Relaxed point defects in LuAlS2Se (R3m)

Each is one defect in a periodic cell, named by the atoms that it adds and removes. Nearby atoms may have rearranged, and its site needn't be the most stable one. Unless it was free, the lattice is the bulk crystal's, which may come from another functional.

Lu in place of one S atom (Al10Lu11S19Se10, charge +5), loosely relaxed in r2SCAN+rVV10:
50
Lattice="9.6383 -3.3388 0 -3.8553 2.2259 -9.1839 0 13.3552 0" pbc="T T T"
Lu 1.934 5.697 -9.166
Lu 3.818 8.88 -9.178
Lu 1.805 12.044 -9.178
Lu -1.837 5.674 -9.125
Lu 5.77 5.704 -9.126
Lu 5.696 12.127 -9.081
Lu 3.936 2.327 -8.376
S 0.046 4.335 -7.668
S -1.858 14.467 -7.676
S 6.043 0.993 -7.567
S -1.965 7.787 -7.54
S 1.868 7.826 -7.544
S 5.788 7.875 -7.546
S -0.062 11.156 -7.547
S 3.783 11.158 -7.509
S 3.842 4.737 -7.43
Al 0.029 4.48 -5.48
Al -1.979 14.276 -5.5
Al 5.804 1.006 -5.4
Al 5.709 7.743 -5.34
Al 1.846 7.771 -5.335
Al -1.994 7.863 -5.332
Al 3.716 10.986 -5.309
Al -0.107 11.071 -5.337
Al 3.799 4.558 -5.224
Se 3.623 2.057 -5.106
Se -0.114 2.194 -4.508
Se 5.774 -1.22 -4.429
Se 7.686 2.157 -4.395
Se 1.808 5.532 -4.263
Se 3.793 8.807 -4.285
Se -0.074 8.863 -4.299
Se 7.639 8.869 -4.305
Se 5.754 5.542 -4.227
Se 1.842 11.98 -4.171
Al 1.892 0.973 -3.736
Lu 7.706 -0.087 -2.529
S 1.825 1.207 -1.504
S 3.839 4.439 -1.384
S 1.894 7.766 -1.35
S 5.75 7.76 -1.359
S 7.707 4.454 -1.34
S 3.907 11.144 -1.317
S -0.066 11.184 -1.331
S 5.938 1.018 -1.004
S -0.17 4.386 -1.049
S 7.6 -2.021 -0.887
Lu 3.714 0.005 -0.178
Lu 1.883 9.99 -0.081
Lu 3.808 6.669 -0.01

Lu in place of one S atom (Al10Lu11S19Se10, charge -1, atomic moments summing to 1 μB), relaxed in r2SCAN+rVV10:
50
Lattice="9.6383 -3.3388 0 -3.8553 2.2259 -9.1839 0 13.3552 0" pbc="T T T"
Lu -0.001 8.869 -9.179
Lu 0.072 2.127 -9.143
Lu 3.946 2.127 -9.108
Lu 1.976 5.543 -9.137
Lu -3.817 8.866 -9.148
S -0.007 11.099 -7.663
S 3.854 11.077 -7.662
S 5.988 1.063 -7.593
S -1.882 7.765 -7.556
S 1.956 7.786 -7.568
S 5.803 7.786 -7.595
S -1.928 14.433 -7.607
S 0.126 4.384 -7.422
S 3.891 4.432 -7.405
Al 2.115 0.257 -6.951
Lu 2.015 2.819 -6.126
Al 4.507 0.911 -5.933
Al -2.012 1.349 -5.408
Al 1.933 7.802 -5.366
Al 5.848 7.934 -5.402
Al 3.763 11.093 -5.43
Al -0.015 11.178 -5.446
Al -1.848 7.792 -5.34
Al -0.274 4.639 -5.176
Al 4.113 4.669 -5.156
Se 1.874 12.309 -4.614
Se 5.563 -0.972 -4.535
Se 3.867 8.9 -4.39
Se 0.043 8.982 -4.396
Se 7.736 9.065 -4.444
Se -0.161 2.413 -4.338
Se 7.597 2.407 -4.267
Se 1.956 5.596 -4.349
Se 6.004 5.786 -4.307
Se 3.999 2.523 -4.183
S 5.777 7.624 -1.422
S 0.001 11.116 -1.373
S 3.839 11.12 -1.375
S 7.725 -2.243 -1.333
S 2.05 1.083 -1.294
S 0.045 4.433 -1.257
S 3.924 4.416 -1.277
S 7.749 4.396 -1.265
S 1.925 7.748 -1.327
S 5.866 1.073 -1.182
Lu 5.771 9.863 -0.251
Lu 0.057 -0.009 -0.061
Lu 1.922 9.994 -0.056
Lu 1.982 3.306 -0.004
Lu 7.732 6.653 -0.04

Lu in place of one S atom (Al10Lu11S19Se10, charge -3, atomic moments summing to 1 μB), loosely relaxed in r2SCAN+rVV10:
50
Lattice="9.6383 -3.3388 0 -3.8553 2.2259 -9.1839 0 13.3552 0" pbc="T T T"
Lu 3.791 2.106 -9.117
Lu -2.008 5.528 -9.097
Lu 1.897 5.519 -9.135
Lu 5.617 12.066 -9.13
Lu 0.027 2.088 -9.016
S 5.801 0.972 -7.656
S 3.852 4.464 -7.69
S 5.724 7.728 -7.655
S -0.074 11.061 -7.689
S 1.9 0.922 -7.594
S -0.044 4.413 -7.579
S 1.857 7.743 -7.613
S -1.994 7.756 -7.627
S 3.734 11.034 -7.639
S -1.985 14.384 -7.591
Al 3.936 4.608 -5.49
Al 5.857 0.941 -5.44
Al -1.923 7.762 -5.398
Al 1.889 7.835 -5.386
Al 5.74 7.866 -5.434
Al 0.383 11.347 -5.42
Al 1.751 0.207 -5.283
Al 0 4.328 -5.345
Al 3.266 11.354 -5.317
Al -1.909 14.396 -5.343
Se 3.843 2.248 -5.083
Se 5.754 -1.216 -4.48
Se 0.057 2.12 -4.48
Se 1.946 5.542 -4.453
Se 7.677 8.822 -4.465
Se -0.047 8.897 -4.465
Se 3.817 8.869 -4.461
Se 7.682 2.172 -4.435
Se 5.818 5.617 -4.435
Lu 3.908 2.132 -2.472
Se 1.812 0.945 -1.462
S 3.77 4.416 -1.378
S 7.607 4.407 -1.387
S 1.884 7.737 -1.394
S 5.71 7.698 -1.414
S -0.049 11.056 -1.383
S 3.775 11.145 -1.39
S 7.692 -2.283 -1.346
S 5.81 1 -1.314
S -0.045 4.363 -1.315
Lu 9.573 3.306 -0.119
Lu 7.641 6.64 -0.054
Lu 5.71 9.944 -0.09
Lu 1.9 9.954 -0.061
Lu 3.816 6.674 -0.018

Lu in place of one S atom (Al10Lu11S19Se10, charge +2, atomic moments summing to 0.6 μB), loosely relaxed in r2SCAN+rVV10:
50
Lattice="9.6383 -3.3388 0 -3.8553 2.2259 -9.1839 0 13.3552 0" pbc="T T T"
Lu -1.917 5.539 -9.164
Lu 3.851 8.924 -9.182
Lu 5.746 -1.116 -8.484
S 1.925 1.152 -7.726
S 0.034 11.139 -7.657
S 0.02 4.443 -7.585
S 3.871 4.488 -7.611
S -1.888 7.777 -7.617
S 1.936 7.802 -7.611
S 5.834 7.828 -7.596
S -1.75 14.421 -7.507
S 5.775 1.286 -7.441
S 3.67 11.066 -7.442
Al 2.007 1.164 -5.546
Al -0.012 11.108 -5.466
Al 3.868 4.48 -5.408
Al 0.022 4.557 -5.384
Al -1.899 7.808 -5.409
Al 1.951 7.802 -5.408
Al 5.783 7.759 -5.391
Al -1.883 14.431 -5.326
Al 5.822 1.164 -5.241
Al 3.909 11.048 -5.239
Se 1.905 12.321 -4.454
Se 0.099 2.23 -4.438
Se 3.819 2.248 -4.354
Se 5.808 5.543 -4.381
Se 1.956 5.586 -4.366
Se 0.034 8.933 -4.385
Se 5.85 -1.13 -4.33
Se 7.767 2.275 -4.301
Se 3.887 8.821 -4.298
Se 7.755 8.867 -4.349
Lu 0.597 0.336 -2.236
S 5.782 1.142 -1.37
S 0.064 4.431 -1.359
S 1.937 7.844 -1.365
S 5.828 7.814 -1.367
S 3.863 11.205 -1.394
S 3.823 4.413 -1.35
S 7.743 4.51 -1.339
S 7.949 -2.26 -1.197
S 0.043 11.373 -1.178
Lu 3.822 0.065 -0.072
Lu 3.865 6.672 -0.09
Lu 5.798 10.022 -0.082
Lu 7.742 0.085 -0.042
Lu 5.799 3.372 -0.049
Lu 0.027 6.699 -0.05
Lu 1.983 10.032 -0.038

Lu in place of one S atom (Al10Lu11S19Se10, charge +4, atomic moments summing to 0.4 μB), loosely relaxed in r2SCAN+rVV10:
50
Lattice="9.6383 -3.3388 0 -3.8553 2.2259 -9.1839 0 13.3552 0" pbc="T T T"
Lu 1.931 5.684 -9.182
Lu 3.793 8.921 -9.164
Lu -1.865 5.652 -9.133
Lu 5.743 5.674 -9.118
Lu 5.734 12.149 -9.127
Lu 1.811 12.2 -9.104
Lu 3.702 2.197 -8.389
S 0.034 4.361 -7.68
S -1.88 14.464 -7.659
S 5.956 1.015 -7.591
S 3.813 4.661 -7.454
S -1.962 7.792 -7.547
S 1.864 7.821 -7.542
S 5.763 7.858 -7.54
S -0.064 11.157 -7.532
S 3.815 11.193 -7.511
Al 0.048 4.471 -5.495
Al -1.97 14.282 -5.484
Al 5.796 1.004 -5.419
Al 5.708 7.746 -5.336
Al 1.851 7.778 -5.336
Al -1.988 7.859 -5.345
Al 3.727 11.013 -5.315
Al -0.101 11.077 -5.329
Al 3.799 4.539 -5.25
Se 3.635 2.055 -5.057
Se -0.083 2.191 -4.511
Se 5.779 -1.213 -4.423
Se 7.699 2.157 -4.436
Se 1.821 5.534 -4.273
Se 3.794 8.823 -4.29
Se -0.073 8.86 -4.296
Se 7.64 8.864 -4.295
Se 5.751 5.534 -4.245
Se 1.844 11.985 -4.168
Al 1.924 0.976 -3.675
Lu 7.736 -0.056 -2.551
S 1.957 1.147 -1.442
S 3.828 4.462 -1.363
S 3.856 11.104 -1.356
S 7.704 4.489 -1.327
S 1.871 7.762 -1.333
S 5.745 7.862 -1.292
S -0.065 11.164 -1.323
S 5.919 1.078 -1.156
S 7.651 -2.077 -1.044
S -0.209 4.363 -1.018
Lu 1.882 9.986 -0.06
Lu 3.906 -0.111 -0.043
Lu 3.813 6.701 -0.007

Lu in place of one S atom (Al10Lu11S19Se10, charge -2, atomic moments summing to 0.5 μB), relaxed in r2SCAN+rVV10:
50
Lattice="9.6383 -3.3388 0 -3.8553 2.2259 -9.1839 0 13.3552 0" pbc="T T T"
Lu -1.888 5.501 -9.182
Lu 0.127 2.073 -9.052
Lu 1.973 5.519 -9.125
Lu -3.823 8.828 -9.139
Lu 3.899 2.046 -9.041
S 3.916 10.963 -7.69
S 0.022 11.082 -7.678
S 6.002 1.044 -7.569
S -1.873 7.753 -7.558
S 1.963 7.77 -7.571
S 5.826 7.753 -7.606
S -1.933 14.4 -7.589
S 0.1 4.433 -7.4
S 3.891 4.445 -7.387
Al 2.077 0.442 -7.13
Lu 1.968 2.904 -6.053
Al 4.404 0.919 -6.005
Al 3.725 11.137 -5.483
Al 0.005 11.224 -5.468
Al -2.045 1.368 -5.399
Al 1.94 7.822 -5.37
Al 5.839 7.959 -5.42
Al -1.846 7.825 -5.348
Al -0.307 4.681 -5.159
Al 4.114 4.67 -5.141
Se 5.523 -0.952 -4.56
Se 1.869 12.359 -4.635
Se 7.732 9.074 -4.454
Se 3.865 8.935 -4.407
Se 0.048 9.017 -4.417
Se -0.229 2.464 -4.299
Se 1.949 5.628 -4.334
Se 6.003 5.81 -4.316
Se 4.015 2.517 -4.182
Se 7.584 2.46 -4.245
S 7.788 -2.269 -1.377
S 5.791 7.587 -1.428
S 0.028 11.091 -1.378
S 3.869 11.101 -1.356
S 2.092 1.046 -1.25
S 3.919 4.394 -1.267
S 7.75 4.35 -1.267
S 1.923 7.721 -1.323
S 5.869 1.05 -1.154
S 0.01 4.392 -1.222
Lu 5.845 9.85 -0.257
Lu 7.752 6.619 -0.061
Lu 1.952 9.973 -0.06
Lu 0.073 13.325 -0.052
Lu 3.87 6.634 0.001

Lu in place of one Se atom (Al10Lu11S20Se9, charge +1), loosely relaxed in r2SCAN+rVV10:
50
Lattice="9.6383 -3.3388 0 -3.8553 2.2259 -9.1839 0 13.3552 0" pbc="T T T"
Lu -0.066 2.282 -9.024
Lu 3.927 2.273 -8.984
Lu 1.961 12.198 -9.009
S 5.795 1.053 -7.569
S 0.034 4.515 -7.596
S 3.846 4.542 -7.616
S -1.921 7.824 -7.627
S 1.973 7.835 -7.633
S 5.822 7.794 -7.642
S -0.017 11.141 -7.603
S 3.99 11.16 -7.636
S -1.973 14.429 -7.629
S 1.897 1.144 -7.526
Al -0.105 4.423 -5.375
Al 3.773 4.487 -5.397
Al -1.957 7.743 -5.419
Al 5.817 7.727 -5.416
Al 1.967 7.8 -5.413
Al 7.352 10.893 -5.396
Al 0.137 11.058 -5.384
Al 4.445 11.295 -5.445
Al 5.494 0.903 -5.3
Al 1.811 1.086 -5.298
Se 3.938 8.938 -4.483
Se 2.143 12.173 -4.473
Se -0.264 2.157 -4.45
Se 7.584 2.168 -4.45
Se 3.682 2.32 -4.38
Se 5.752 5.515 -4.408
Se 1.852 5.57 -4.401
Se 0.017 8.837 -4.414
Se -1.839 12.055 -4.394
Lu 5.798 -1.057 -2.781
S 7.641 -2.134 -1.366
S 3.849 4.468 -1.363
S 7.711 4.472 -1.398
S 1.961 7.82 -1.397
S 0.05 11.153 -1.429
S 3.974 11.206 -1.359
S 1.988 1.132 -1.335
S 5.787 1.066 -1.34
S -0.057 4.422 -1.312
S 5.816 7.888 -1.307
Lu 0.052 -0.007 -0.094
Lu 0.02 6.703 -0.091
Lu 3.868 6.695 -0.058
Lu 7.756 6.694 -0.08
Lu 1.903 10.001 -0.069
Lu 1.923 3.369 -0.014
Lu 5.791 3.441 -0.044

Lu in place of one Se atom (Al10Lu11S20Se9, charge +3), loosely relaxed in r2SCAN+rVV10:
50
Lattice="9.6383 -3.3388 0 -3.8553 2.2259 -9.1839 0 13.3552 0" pbc="T T T"
Lu -0.077 2.287 -8.999
Lu 3.923 2.282 -8.986
Lu 1.908 12.166 -9.012
S 5.849 0.998 -7.672
S 3.973 11.141 -7.682
S -2.019 14.437 -7.654
S 0.014 4.52 -7.597
S 3.847 4.502 -7.564
S -1.924 7.773 -7.627
S 1.962 7.839 -7.611
S 5.777 7.792 -7.642
S -0.054 11.13 -7.572
S 1.913 1.118 -7.531
Al 5.782 1.123 -5.499
Al 3.894 11.097 -5.499
Al -1.989 14.466 -5.458
Al 0.01 4.465 -5.384
Al -1.949 7.784 -5.424
Al 1.926 7.793 -5.403
Al 5.797 7.771 -5.431
Al 0.003 11.093 -5.358
Al 1.899 1.084 -5.329
Al 3.861 4.469 -5.348
Se -0.083 2.225 -4.389
Se 3.872 2.159 -4.38
Se 7.675 2.168 -4.391
Se 1.925 5.568 -4.351
Se 5.799 5.564 -4.369
Se -0.01 8.86 -4.373
Se 3.903 8.927 -4.398
Se 7.693 8.936 -4.384
Se 2.008 12.191 -4.384
Lu 5.74 -1.082 -2.659
S 0.033 11.108 -1.452
S 7.609 -2.144 -1.367
S 2.014 1.107 -1.38
S 7.703 4.426 -1.393
S 3.894 4.464 -1.389
S 1.936 7.79 -1.387
S 5.782 1.054 -1.317
S -0.071 4.409 -1.326
S 5.782 7.88 -1.327
S 3.916 11.188 -1.33
Lu 0.049 13.319 -0.196
Lu 1.954 3.375 -0.1
Lu 0.004 6.675 -0.063
Lu 3.855 6.68 -0.056
Lu 7.716 6.659 -0.118
Lu 1.872 9.953 -0.057
Lu 5.797 3.439 -0.005

Lu in place of one Se atom (Al10Lu11S20Se9, charge -1), loosely relaxed in r2SCAN+rVV10:
50
Lattice="9.6383 -3.3388 0 -3.8553 2.2259 -9.1839 0 13.3552 0" pbc="T T T"
Lu -3.821 15.566 -9.182
Lu -0.06 2.241 -9.064
Lu 3.925 2.236 -9.02
Lu 1.959 12.184 -9.029
S -1.926 7.814 -7.655
S 1.908 7.784 -7.653
S 1.922 1.126 -7.566
S 5.816 1.058 -7.565
S 0.046 4.488 -7.623
S 3.835 4.517 -7.633
S 5.796 7.774 -7.634
S -0.042 11.126 -7.627
S 3.928 11.158 -7.555
S -1.951 14.446 -7.588
Al -0.006 4.422 -5.386
Al 3.84 4.425 -5.403
Al -1.903 7.772 -5.439
Al 1.929 7.769 -5.429
Al 5.766 7.789 -5.401
Al -0.035 11.162 -5.393
Al 5.792 0.671 -5.264
Al 1.936 1.107 -5.322
Al 7.334 11.313 -5.277
Al 4.212 11.34 -5.226
Se 0.001 2.21 -4.456
Se 3.89 2.233 -4.468
Se 7.736 2.242 -4.487
Se 5.79 5.532 -4.453
Se 3.823 8.842 -4.47
Se 0.009 8.902 -4.456
Se 1.883 12.216 -4.456
Se 1.92 5.546 -4.429
Se 7.682 8.856 -4.443
Lu 5.8 -1.115 -2.907
S 7.657 -2.172 -1.359
S 5.798 1.033 -1.367
S 3.833 4.456 -1.376
S 7.7 4.494 -1.372
S 1.923 7.829 -1.39
S 0.004 11.154 -1.357
S 3.94 11.159 -1.371
S 1.963 1.099 -1.327
S -0.042 4.421 -1.313
S 5.805 7.855 -1.311
Lu 5.777 3.389 -0.084
Lu -0.001 6.696 -0.082
Lu 3.845 6.693 -0.081
Lu 1.917 3.331 -0.016
Lu 7.724 6.707 -0.004
Lu 1.897 10.02 -0.038

Lu in place of one Se atom (Al10Lu11S20Se9, charge -3), loosely relaxed in r2SCAN+rVV10:
50
Lattice="9.6383 -3.3388 0 -3.8553 2.2259 -9.1839 0 13.3552 0" pbc="T T T"
Lu 5.809 -1.134 -9.06
Lu -0.052 2.209 -9.07
Lu 3.919 2.221 -9.051
Lu 1.946 12.214 -9.049
S 1.943 1.13 -7.57
S 5.825 1.151 -7.578
S 0.019 4.469 -7.599
S 3.836 4.501 -7.62
S -1.919 7.819 -7.647
S 1.905 7.769 -7.648
S 5.798 7.784 -7.629
S -0.031 11.106 -7.634
S 3.831 11.103 -7.589
S -1.894 14.423 -7.596
Al -0.04 4.412 -5.364
Al 3.839 4.384 -5.389
Al -1.885 7.767 -5.428
Al 1.956 7.774 -5.428
Al 5.768 7.808 -5.396
Al -0.024 11.2 -5.398
Al 7.182 -1.937 -5.314
Al 5.801 0.48 -5.33
Al 1.931 1.128 -5.317
Al 4.368 11.446 -5.305
Se -0.034 2.199 -4.468
Se 3.92 2.188 -4.48
Se 7.724 2.255 -4.477
Se 5.79 5.534 -4.467
Se 0.028 8.925 -4.478
Se 3.831 8.869 -4.487
Se 7.68 8.886 -4.473
Se 1.92 12.227 -4.483
Se 1.92 5.541 -4.444
Lu 5.807 -1.122 -2.887
S 3.843 4.446 -1.371
S 1.92 7.83 -1.369
S 3.924 11.152 -1.376
S 7.691 -2.196 -1.326
S 5.785 1.045 -1.34
S 1.926 1.088 -1.298
S -0.027 4.452 -1.321
S 7.687 4.475 -1.35
S 5.79 7.834 -1.322
S 0 11.175 -1.334
Lu 5.759 3.34 -0.051
Lu -0.003 6.704 -0.062
Lu 3.845 6.687 -0.08
Lu 1.914 3.319 -0.019
Lu 7.72 6.715 -0.01
Lu 1.922 10.068 -0.024

Lu in place of one Se atom (Al10Lu11S20Se9, charge +2, atomic moments summing to 0.4 μB), loosely relaxed in r2SCAN+rVV10:
50
Lattice="9.6383 -3.3388 0 -3.8553 2.2259 -9.1839 0 13.3552 0" pbc="T T T"
Lu -0.075 2.288 -9.011
Lu 3.92 2.28 -8.984
Lu 1.932 12.175 -9.011
S 3.974 11.136 -7.663
S 5.813 1.032 -7.589
S 0.025 4.52 -7.593
S 3.843 4.528 -7.594
S -1.921 7.802 -7.626
S 1.969 7.839 -7.629
S 5.796 7.794 -7.641
S -0.037 11.139 -7.587
S -2.006 14.435 -7.647
S 1.899 1.129 -7.529
Al 4.244 11.128 -5.462
Al 5.66 1.076 -5.364
Al -0.057 4.433 -5.378
Al 3.809 4.483 -5.376
Al 5.818 7.73 -5.422
Al -1.943 7.777 -5.422
Al 1.943 7.784 -5.417
Al 0.105 11.081 -5.372
Al -2.192 14.333 -5.435
Al 1.848 1.083 -5.313
Se -0.214 2.171 -4.431
Se 7.653 2.2 -4.404
Se 3.754 2.265 -4.372
Se 5.777 5.53 -4.387
Se 1.878 5.561 -4.376
Se 7.763 8.817 -4.396
Se 0.017 8.857 -4.397
Se 3.921 8.886 -4.433
Se 2.136 12.177 -4.444
Lu 5.76 -1.052 -2.736
S 7.61 -2.133 -1.37
S 1.991 1.12 -1.352
S 3.863 4.469 -1.376
S 7.71 4.45 -1.399
S 1.947 7.807 -1.395
S 0.043 11.14 -1.446
S 5.779 1.067 -1.328
S -0.064 4.414 -1.314
S 5.797 7.882 -1.325
S 3.947 11.201 -1.344
Lu 1.937 3.371 -0.051
Lu 0.013 6.69 -0.077
Lu 3.86 6.69 -0.058
Lu 7.738 6.68 -0.109
Lu 1.881 9.978 -0.065
Lu 0.037 13.339 -0.14
Lu 5.791 3.444 -0.033

Lu in place of one Se atom (Al10Lu11S20Se9, charge -2, atomic moments summing to 0.4 μB), loosely relaxed in r2SCAN+rVV10:
50
Lattice="9.6383 -3.3388 0 -3.8553 2.2259 -9.1839 0 13.3552 0" pbc="T T T"
Lu -3.814 15.557 -9.166
Lu -0.059 2.221 -9.066
Lu 3.916 2.23 -9.027
Lu 1.951 12.199 -9.043
S -1.922 7.815 -7.65
S 1.927 1.125 -7.565
S 5.819 1.082 -7.579
S 0.031 4.477 -7.609
S 3.84 4.51 -7.62
S 1.908 7.78 -7.648
S 5.798 7.782 -7.633
S -0.036 11.116 -7.63
S 3.897 11.142 -7.581
S -1.937 14.445 -7.588
Al -0.028 4.42 -5.374
Al 3.842 4.404 -5.391
Al -1.891 7.767 -5.432
Al 1.944 7.771 -5.426
Al 5.765 7.8 -5.401
Al -0.032 11.18 -5.394
Al 7.244 -1.982 -5.293
Al 5.799 0.566 -5.296
Al 1.931 1.117 -5.316
Al 4.296 11.393 -5.266
Se -0.022 2.205 -4.468
Se 3.909 2.206 -4.476
Se 7.725 2.249 -4.478
Se 5.794 5.534 -4.46
Se 0.019 8.914 -4.464
Se 3.827 8.861 -4.48
Se 7.678 8.879 -4.464
Se 1.905 12.217 -4.476
Se 1.919 5.542 -4.436
Lu 5.798 -1.115 -2.904
S 3.838 4.446 -1.367
S 7.696 4.483 -1.356
S 1.924 7.835 -1.369
S 0 11.149 -1.361
S 3.928 11.158 -1.371
S 7.674 -2.178 -1.338
S 5.787 1.041 -1.345
S 1.96 1.103 -1.326
S -0.037 4.435 -1.306
S 5.798 7.844 -1.315
Lu 5.769 3.364 -0.06
Lu 0.001 6.701 -0.069
Lu 3.847 6.687 -0.079
Lu 1.916 3.322 -0.012
Lu 7.722 6.709 -0.006
Lu 1.911 10.055 -0.026

Lu in place of one Se atom (Al10Lu11S20Se9, charge -4, atomic moments summing to 0.5 μB), loosely relaxed in r2SCAN+rVV10:
50
Lattice="9.6383 -3.3388 0 -3.8553 2.2259 -9.1839 0 13.3552 0" pbc="T T T"
Lu -0.062 2.212 -9.074
Lu 3.905 2.224 -9.127
Lu 1.942 12.213 -9.075
Lu 5.769 -1.096 -9
S 1.951 1.125 -7.588
S 5.812 1.194 -7.57
S 0.011 4.466 -7.593
S 3.837 4.49 -7.62
S -1.923 7.812 -7.639
S 1.908 7.752 -7.648
S 5.796 7.787 -7.63
S -0.028 11.103 -7.633
S 3.788 11.087 -7.563
S -1.896 14.417 -7.595
Al -0.046 4.402 -5.358
Al 3.848 4.391 -5.392
Al -1.881 7.77 -5.419
Al 1.967 7.768 -5.431
Al 5.778 7.815 -5.397
Al -0.014 11.206 -5.401
Al 7.175 -1.901 -5.327
Al 5.818 0.476 -5.333
Al 1.954 1.132 -5.336
Al 4.403 11.465 -5.312
Se -0.013 2.192 -4.47
Se 3.931 2.2 -4.48
Se 7.733 2.261 -4.461
Se 5.8 5.541 -4.455
Se 0.04 8.926 -4.481
Se 3.838 8.862 -4.483
Se 7.691 8.885 -4.471
Se 1.932 12.233 -4.491
Se 1.919 5.54 -4.445
Lu 5.823 -1.129 -2.873
S 5.739 1.049 -1.369
S 3.839 4.442 -1.359
S 1.92 7.828 -1.352
S 3.925 11.157 -1.394
S 7.684 -2.233 -1.327
S 1.89 1.072 -1.293
S -0.011 4.463 -1.345
S 7.687 4.481 -1.337
S 5.774 7.817 -1.331
S 0 11.191 -1.313
Lu -0.007 6.691 -0.055
Lu 3.847 6.674 -0.065
Lu 1.904 3.304 -0.014
Lu 5.769 3.295 -0.047
Lu 7.72 6.73 -0.01
Lu 1.929 10.085 -0.023

Al in place of one S atom (Al11Lu10S19Se10, charge +1), relaxed in r2SCAN+rVV10:
50
Lattice="9.6383 -3.3388 0 -3.8553 2.2259 -9.1839 0 13.3552 0" pbc="T T T"
Lu -1.933 5.572 -9.164
Lu -0.007 8.91 -9.178
Lu 5.772 12.226 -9.154
S 5.684 1.152 -7.625
S 0.163 4.199 -7.57
S 1.926 7.749 -7.583
S -1.938 7.784 -7.575
S 5.769 7.785 -7.582
S 0.015 11.162 -7.582
S 3.822 11.157 -7.588
S -1.774 14.516 -7.629
S 3.715 4.202 -7.544
Al 1.939 2.511 -7.322
Al 5.791 1.129 -5.408
Al -1.913 7.813 -5.368
Al 1.92 7.795 -5.38
Al 5.754 7.803 -5.378
Al -0.007 11.182 -5.375
Al 3.811 11.176 -5.382
Al -1.929 14.474 -5.418
Al 0.069 4.323 -5.314
Al 3.842 4.366 -5.296
Al 1.902 1.467 -5.046
Se 7.76 2.217 -4.46
Se 1.908 12.37 -4.452
Se 5.772 -1.114 -4.432
Se 1.94 5.554 -4.36
Se 5.781 5.571 -4.391
Se 0.012 8.935 -4.371
Se 3.828 8.928 -4.376
Se 7.682 8.914 -4.388
Se -0.225 2.248 -4.091
Se 4.048 2.253 -4.131
S 5.827 1.205 -1.479
S 7.688 -2.33 -1.356
S 1.833 1.182 -1.379
S 0.122 4.522 -1.38
S 3.856 11.059 -1.413
S 3.844 4.449 -1.288
S 7.735 4.461 -1.326
S 1.925 7.802 -1.316
S 5.768 7.795 -1.332
S 0.002 11.145 -1.309
Lu 3.83 -0.007 -0.366
Lu 7.771 -0.024 -0.348
Lu 5.803 3.363 -0.067
Lu 0.025 6.702 -0.017
Lu 7.706 6.685 -0.01
Lu 1.92 10.025 -0.006
Lu 5.757 9.98 -0.045

Al in place of one S atom (Al11Lu10S19Se10, charge +3), relaxed in r2SCAN+rVV10:
50
Lattice="9.6383 -3.3388 0 -3.8553 2.2259 -9.1839 0 13.3552 0" pbc="T T T"
Lu 0.119 2.15 -9.155
Lu 3.825 2.284 -9.105
Lu -1.853 5.664 -8.914
Lu 5.728 12.13 -8.909
S 1.945 7.782 -7.661
S 5.813 7.787 -7.66
S 0.04 11.133 -7.677
S 1.955 1.041 -7.629
S 0.048 4.364 -7.592
S 3.887 4.488 -7.621
S -1.915 7.882 -7.578
S 3.775 11.075 -7.575
S -1.83 14.463 -7.6
S 5.781 1.116 -7.527
Al 1.947 7.792 -5.454
Al 0.025 11.1 -5.467
Al 2.067 1.015 -5.42
Al 3.892 4.443 -5.411
Al 0.045 4.518 -5.382
Al 5.787 7.747 -5.448
Al -1.907 7.808 -5.352
Al 3.864 11.073 -5.351
Al -1.968 14.371 -5.39
Al 5.828 1.085 -5.316
Se 0.077 2.164 -4.482
Se 5.812 -1.169 -4.361
Se 3.884 2.212 -4.368
Se 7.759 2.214 -4.357
Se 5.789 5.548 -4.375
Se 1.972 5.564 -4.402
Se 3.878 8.845 -4.399
Se 7.732 8.833 -4.414
Se 0.043 8.903 -4.403
Se 1.936 12.202 -4.368
Al 0.391 2.001 -1.907
S 7.891 -2.164 -1.362
S 0.06 4.286 -1.369
S 7.728 4.421 -1.414
S 1.93 7.778 -1.411
S 5.816 7.788 -1.431
S 3.891 11.182 -1.394
S 5.789 1.077 -1.347
S 3.768 4.365 -1.318
S 0.036 11.261 -1.313
Lu 5.796 3.348 -0.071
Lu 7.727 6.646 -0.105
Lu 0.017 6.719 -0.075
Lu 3.884 6.681 -0.109
Lu 1.949 9.996 -0.101
Lu 5.778 9.957 -0.111

Al in place of one S atom (Al11Lu10S19Se10, charge +5), loosely relaxed in r2SCAN+rVV10:
50
Lattice="9.6383 -3.3388 0 -3.8553 2.2259 -9.1839 0 13.3552 0" pbc="T T T"
Lu 1.893 12.319 -9.085
Lu 0.314 2.204 -9.029
Lu -1.836 5.865 -9.015
Lu 3.887 8.791 -9.019
Lu 5.646 12.174 -8.628
S 0.033 4.472 -7.659
S 3.954 4.514 -7.671
S 2.168 1.139 -7.578
S 5.884 1.205 -7.603
S 1.908 7.809 -7.604
S 5.919 7.84 -7.631
S -1.859 8.005 -7.604
S 0.039 11.156 -7.63
S -1.784 14.528 -7.631
S 3.72 11.064 -7.42
Al 3.91 4.476 -5.454
Al 2.04 1.151 -5.35
Al -1.815 1.294 -5.412
Al 0.076 4.523 -5.423
Al 5.719 7.729 -5.436
Al 1.97 7.798 -5.376
Al -1.861 7.86 -5.373
Al 0.221 11.079 -5.426
Al 5.864 1.202 -5.349
Al 3.914 11.128 -5.186
Se -1.836 12.269 -4.62
Se 5.887 -1.062 -4.373
Se 0.114 2.284 -4.388
Se 3.933 2.279 -4.361
Se -1.833 5.625 -4.397
Se 2.003 5.573 -4.41
Se 5.82 5.575 -4.378
Se 0.074 8.941 -4.34
Se 3.912 8.866 -4.315
Se 1.976 12.297 -4.284
Al 7.836 8.96 -2.189
S 5.844 1.111 -1.376
S 0.162 4.461 -1.392
S 3.866 4.491 -1.366
S 7.749 4.573 -1.391
S 2.033 7.908 -1.42
S 6.001 7.929 -1.43
S 7.898 -2.338 -1.303
S 3.951 11.249 -1.327
S -0.014 11.341 -1.268
Lu 0.059 6.76 -0.158
Lu 7.858 0.144 -0.079
Lu 5.836 3.374 -0.093
Lu 3.899 6.722 -0.104
Lu 2.037 10.047 -0.059
